Relaxed surfaces of Th5Ga2Si3Be4Ge2 (Cmcm)

Miller indices refer to the conventional cell with roughly a = 4.0 Å, b = 75.0 Å, c = 4.0 Å. A slab's termination, or an adsorbate's site, needn't be the most stable one. Unless it was free, the lattice is the bulk crystal's, which may come from another functional.

A (010) slab (16 Be, 8 Ga, 8 Ge, 12 Si and 20 Th atoms), relaxed in r2SCAN with the first 48 atoms held:
64
Lattice="4.0998 0 0 0 8.3156 0 0 0 52.276" pbc="T T F"
Th 2.05 3.118 12.833
Th 2.05 7.276 12.833
Ga 0 1.039 14.04
Ga 0 5.197 14.04
Ge 0 3.118 15.419
Ge 0 7.276 15.419
Th 2.05 1.039 16.516
Th 2.05 5.197 16.516
Be 0 3.118 17.707
Be 0 7.276 17.707
Si 2.05 3.118 18.802
Si 2.05 7.276 18.802
Th 0 1.039 19.932
Th 0 5.197 19.932
Be 2.05 3.118 21.088
Be 2.05 7.276 21.088
Si 2.05 1.039 22.22
Si 2.05 5.197 22.22
Th 0 3.118 23.363
Th 0 7.276 23.363
Be 2.05 1.039 24.501
Be 2.05 5.197 24.501
Si 0 1.039 25.58
Si 0 5.197 25.58
Th 2.05 3.118 26.781
Th 2.05 7.276 26.781
Ga 0 1.039 28.023
Ga 0 5.197 28.023
Ga 0 3.118 29.275
Ga 0 7.276 29.275
Th 2.05 1.039 30.517
Th 2.05 5.197 30.517
Si 0 3.118 31.718
Si 0 7.276 31.718
Be 2.05 3.118 32.798
Be 2.05 7.276 32.798
Th 0 1.039 33.935
Th 0 5.197 33.935
Si 2.05 3.118 35.079
Si 2.05 7.276 35.079
Be 2.05 1.039 36.211
Be 2.05 5.197 36.211
Th 0 3.118 37.367
Th 0 7.276 37.367
Si 2.05 1.039 38.497
Si 2.05 5.197 38.497
Be 0 1.039 39.592
Be 0 5.197 39.592
Th 0 1.039 8.409
Ge 2.05 3.126 9.137
Ge 2.05 7.269 9.137
Be 0 3.25 10.338
Be 2.05 5.197 10.33
Be 0 7.144 10.338
Be 2.05 1.039 10.486
Ge 0 1.039 11.52
Ge 0 5.197 11.583
Th 2.05 3.09 40.819
Th 2.05 7.305 40.819
Ge 0 1.039 41.883
Ge 0 5.197 41.883
Ga 0 3.028 43.45
Ga 0 7.367 43.45
Th 2.05 5.197 44.13

A (010) slab (8 Be, 4 Ga, 4 Ge, 6 Si and 10 Th atoms), relaxed in r2SCAN with the first 23 atoms held:
32
Lattice="4.0998 0 0 0 4.1578 0 0 0 50.8965" pbc="T T F"
Ge 2.05 1.039 12.668
Th 0 3.118 14.04
Ga 2.05 1.039 15.247
Ge 2.05 3.118 16.627
Th 0 1.039 17.723
Be 2.05 3.118 18.914
Si 0 3.118 20.009
Th 2.05 1.039 21.139
Be 0 3.118 22.295
Si 0 1.039 23.427
Th 2.05 3.118 24.571
Be 0 1.039 25.708
Si 2.05 1.039 26.788
Th 0 3.118 27.989
Ga 2.05 1.039 29.231
Ga 2.05 3.118 30.482
Th 0 1.039 31.725
Si 2.05 3.118 32.926
Be 0 3.118 34.005
Th 2.05 1.039 35.143
Si 0 3.118 36.286
Be 0 1.039 37.418
Th 2.05 3.118 38.574
Ga 0 3.118 7.708
Th 2.05 1.039 9.115
Ge 0 3.118 10.356
Be 0 1.039 11.541
Be 2.05 3.118 11.557
Si 0 1.039 39.715
Be 2.05 1.039 40.808
Th 0 3.118 42.16
Ge 2.05 1.039 43.047

A (0 26 1) slab (40 Be, 20 Ga, 20 Ge, 30 Si and 50 Th atoms), relaxed in r2SCAN:
160
Lattice="4.0998 0 0 -2.0499 65.3085 0 0 0 26.1566" pbc="T T F"
Ge 2.05 1.551 7.94
Be 0 64.581 7.918
Ga 2.05 6.134 8.003
Ga 2.05 31.147 7.996
Ga 2.05 58.859 8.028
Si 0 14.206 8.054
Ga 2.05 33.781 8.113
Be 0 39.502 8.088
Th 0 54.02 8.145
Be 0 0.501 8.158
Si 2.05 26.449 8.162
Th 0 28.71 8.215
Be 2.05 51.786 8.228
Ge 2.05 56.269 8.223
Ge 2.05 8.723 8.264
Th 2.05 41.817 8.252
Ge 2.05 63.522 8.291
Th 0 3.741 8.407
Th 2.05 16.477 8.375
Si 0 44.073 8.528
Th 0 36.218 8.593
Si 2.05 38.651 8.617
Th 0 61.217 8.565
Th 0 11.11 8.679
Be 0 18.977 8.686
Be 2.05 13.533 8.812
Be 0 46.332 8.821
Si 0 21.252 8.857
Th 2.05 48.688 8.912
Si 0 51.004 8.927
Th 2.05 23.464 8.976
Be 0 25.885 9.092
Be 2.05 55.076 10.191
Be 2.05 2.655 10.303
Th 0 7.358 10.315
Si 2.05 29.931 10.253
Th 0 32.35 10.343
Be 0 42.721 10.341
Th 0 57.483 10.254
Ge 2.05 4.992 10.416
Si 0 17.552 10.419
Ga 2.05 9.725 10.527
Ga 2.05 34.764 10.474
Ge 2.05 59.845 10.504
Th 2.05 45.085 10.595
Ga 2.05 62.404 10.622
Ge 2.05 12.217 10.683
Th 2.05 19.961 10.695
Ga 2.05 37.248 10.713
Si 0 47.447 10.81
Be 0 22.277 10.904
Be 0 49.768 10.903
Th 0 64.878 10.852
Si 0 24.595 10.991
Th 0 39.686 10.96
Ge 0 1.971 11.093
Th 0 14.578 11.07
Th 2.05 26.978 11.139
Th 2.05 52.115 11.063
Si 0 54.475 11.14
Be 0 29.314 11.196
Si 2.05 42.083 11.205
Be 2.05 16.926 11.314
Be 0 4.335 11.446
Be 2.05 58.582 12.403
Si 2.05 33.421 12.52
Be 2.05 5.996 12.564
Ge 2.05 8.336 12.604
Th 0 10.768 12.718
Th 0 35.834 12.746
Be 0 46.185 12.726
Th 0 60.998 12.657
Si 0 21.014 12.818
Th 2.05 48.54 12.877
Ge 2.05 63.371 12.925
Ga 2.05 13.144 13.038
Th 2.05 23.381 12.952
Ga 2.05 38.28 12.955
Si 0 50.894 12.993
Ga 0 0.548 13.119
Be 0 25.737 13.079
Be 0 53.263 13.078
Ge 2.05 15.63 13.232
Si 0 28.106 13.164
Ga 2.05 40.721 13.201
Th 2.05 55.619 13.205
Th 2.05 30.461 13.28
Si 0 57.986 13.339
Th 2.05 2.924 13.439
Be 0 32.815 13.43
Th 0 43.166 13.411
Th 0 18.003 13.499
Ge 0 5.356 13.553
Be 0 7.695 13.593
Si 2.05 45.579 13.636
Be 2.05 20.418 13.754
Be 2.05 9.357 14.711
Be 2.05 62.074 14.842
Si 0 24.525 15.017
Si 2.05 36.917 14.952
Be 0 49.686 14.96
Th 2.05 52.022 15.017
Ge 2.05 11.721 15.064
Th 2.05 26.885 15.094
Th 0 64.422 15.087
Th 0 39.315 15.197
Si 0 54.405 15.166
Th 0 14.123 15.305
Be 0 29.232 15.253
Si 0 31.553 15.346
Be 0 56.723 15.253
Ga 2.05 41.752 15.443
Ge 0 1.475 15.474
Ga 2.05 16.597 15.535
Th 2.05 59.04 15.462
Ga 0 3.967 15.63
Th 2.05 33.916 15.561
Ge 0 8.699 15.74
Ge 2.05 19.156 15.653
Ga 2.05 44.236 15.683
Si 0 61.449 15.737
Th 2.05 6.333 15.842
Be 0 36.279 15.815
Th 0 46.651 15.814
Be 0 11.037 15.854
Th 0 21.517 15.902
Si 2.05 49.069 15.904
Be 2.05 23.924 15.966
Be 0 53.115 17.065
Si 0 27.996 17.23
Th 2.05 30.312 17.245
Th 2.05 55.536 17.181
Be 0 0.159 17.345
Be 0 32.668 17.335
Si 0 57.748 17.3
Th 2.05 2.582 17.478
Si 2.05 40.349 17.539
Be 0 60.023 17.471
Th 0 17.783 17.591
Si 0 34.927 17.629
Th 0 42.782 17.564
Th 2.05 9.951 17.75
Th 2.05 62.524 17.782
Ge 0 4.969 17.893
Ge 2.05 15.478 17.866
Ge 2.05 22.731 17.934
Be 2.05 27.214 17.929
Th 2.05 37.183 17.905
Th 0 50.29 17.942
Be 2.05 13.191 17.998
Th 0 24.98 18.012
Ga 2.05 45.219 18.043
Si 2.05 52.551 17.995
Ga 2.05 20.141 18.129
Be 0 39.498 18.068
Si 0 64.794 18.103
Ga 0 7.558 18.154
Ge 0 12.141 18.216
Be 0 14.42 18.239
Ga 2.05 47.853 18.161
